Relaxed crystal structures

La2HfTiO7 (Ima2), relaxed in r2SCAN:
{"group": "Ima2", "cell": {"a": 7.486, "b": 10.588, "c": 7.549}, "sites": [["Hf", "4a", 0, 0, 0], ["Ti", "4b", 0.25, 0.2439, 0.2707], ["La", "4a", 0, 0.5, 0.0021], ["La", "4b", 0.25, 0.7504, 0.2508], ["O", "4b", 0.25, 0.625, 0.0014], ["O", "4b", 0.25, 0.3201, -0.0032], ["O", "4b", 0.25, 0.9143, 0.001], ["O", "8c", 0.4455, 0.126, 0.2081], ["O", "8c", 0.4443, 0.1268, 0.7954]]}

SrLa4Ti4O15 (P-3c1), relaxed in r2SCAN:
{"group": "P-3c1", "cell": {"a": 5.555, "c": 21.968}, "sites": [["Sr", "2a", 0, 0, 0.25], ["La", "4d", "1/3", "2/3", 0.0396], ["La", "4d", "2/3", "1/3", 0.1435], ["Ti", "4c", 0, 0, 0.0903], ["Ti", "4d", "1/3", "2/3", 0.1986], ["O", "6f", 0.4572, 0, 0.25], ["O", "12g", 0.2246, 0.3378, 0.1492], ["O", "12g", 0.7655, 0.6606, 0.053]]}

BaLa4Ti4O15 (P-3c1), relaxed in r2SCAN:
{"group": "P-3c1", "cell": {"a": 5.586, "c": 22.045}, "sites": [["Ba", "2a", 0, 0, 0.25], ["La", "4d", "1/3", "2/3", 0.0401], ["La", "4d", "2/3", "1/3", 0.1421], ["Ti", "4c", 0, 0, 0.0889], ["Ti", "4d", "1/3", "2/3", 0.1977], ["O", "6f", 0.4764, 0, 0.25], ["O", "12g", 0.2262, 0.3423, 0.1471], ["O", "12g", 0.7662, 0.6608, 0.0524]]}

PbLa4Ti4O15 (P-3c1), relaxed in PBEsol:
{"group": "P-3c1", "cell": {"a": 5.538, "c": 21.788}, "sites": [["Pb", "2a", 0, 0, 0.25], ["La", "4d", "1/3", "2/3", 0.0397], ["La", "4d", "2/3", "1/3", 0.1429], ["Ti", "4c", 0, 0, 0.0894], ["Ti", "4d", "1/3", "2/3", 0.198], ["O", "6f", 0.4569, 0, 0.25], ["O", "12g", 0.2282, 0.3402, 0.1477], ["O", "12g", 0.7633, 0.6588, 0.0524]]}

PbLa4Ti4O15 (P-3c1), relaxed in r2SCAN:
{"group": "P-3c1", "cell": {"a": 5.568, "c": 21.985}, "sites": [["Pb", "2a", 0, 0, 0.25], ["La", "4d", "1/3", "2/3", 0.0397], ["La", "4d", "2/3", "1/3", 0.1435], ["Ti", "4c", 0, 0, 0.0898], ["Ti", "4d", "1/3", "2/3", 0.1981], ["O", "6f", 0.4576, 0, 0.25], ["O", "12g", 0.2272, 0.3409, 0.1482], ["O", "12g", 0.7656, 0.6609, 0.0528]]}

KLa5Ti5O18 (R3), relaxed in PBEsol:
{"group": "R3", "cell": {"a": 5.524, "c": 39.397}, "sites": [["La", "3a", "2/3", "1/3", 0.0219], ["La", "3a", "1/3", "2/3", 0.0783], ["K", "3a", 0, 0, 0.137], ["La", "3a", "2/3", "1/3", 0.194], ["La", "3a", "1/3", "2/3", 0.2533], ["La", "3a", 0, 0, 0.3115], ["Ti", "3a", 0, 0, 0.0496], ["Ti", "3a", "2/3", "1/3", 0.1086], ["Ti", "3a", "1/3", "2/3", 0.1642], ["Ti", "3a", 0, 0, 0.2227], ["Ti", "3a", "2/3", "1/3", 0.2835], ["O", "9b", 0.2352, 0.3414, 0.0286], ["O", "9b", 0.7704, 0.6561, 0.081], ["O", "9b", 0.5274, 0.0023, 0.1393], ["O", "9b", 0.1137, 0.3417, 0.1966], ["O", "9b", 0.8895, 0.6654, 0.25], ["O", "9b", 0.4289, 0.9924, 0.3038]]}

CaLa4Ti4O15 (P-3c1), relaxed in PBEsol:
{"group": "P-3c1", "cell": {"a": 5.504, "c": 21.718}, "sites": [["Ca", "2a", 0, 0, 0.25], ["La", "4d", "1/3", "2/3", 0.0395], ["La", "4d", "2/3", "1/3", 0.1439], ["Ti", "4c", 0, 0, 0.0909], ["Ti", "4d", "1/3", "2/3", 0.1992], ["O", "6f", 0.4312, 0, 0.25], ["O", "12g", 0.2274, 0.3357, 0.15], ["O", "12g", 0.7628, 0.6587, 0.0529]]}

RaLa4Ti4O15 (P-3c1), relaxed in r2SCAN:
{"group": "P-3c1", "cell": {"a": 5.609, "c": 22.077}, "sites": [["Ra", "2a", 0, 0, 0.25], ["La", "4d", "1/3", "2/3", 0.0405], ["La", "4d", "2/3", "1/3", 0.1413], ["Ti", "4c", 0, 0, 0.088], ["Ti", "4d", "1/3", "2/3", 0.1973], ["O", "6f", 0.4826, 0, 0.25], ["O", "12g", 0.2285, 0.3453, 0.146], ["O", "12g", 0.7661, 0.6613, 0.0522]]}

BaLa4Ti4O15 (P-3), relaxed in r2SCAN:
{"group": "P-3", "cell": {"a": 5.587, "c": 22.628}, "sites": [["Ba", "2d", "2/3", "1/3", 0.2337], ["La", "2d", "2/3", "1/3", 0.0532], ["La", "2c", 0, 0, 0.1565], ["La", "2c", 0, 0, 0.3363], ["La", "2d", "1/3", "2/3", 0.4477], ["Ti", "1a", 0, 0, 0], ["Ti", "2d", "1/3", "2/3", 0.1048], ["Ti", "2d", "1/3", "2/3", 0.2906], ["Ti", "2d", "2/3", "1/3", 0.3966], ["Ti", "1b", 0, 0, 0.5], ["O", "6g", 0.2297, 0.3312, 0.0475], ["O", "6g", 0.4209, -0.0014, 0.141], ["O", "6g", 0.1869, 0.3287, 0.2568], ["O", "6g", 0.4517, -0.0033, 0.3571], ["O", "6g", 0.887, 0.6641, 0.4532]]}
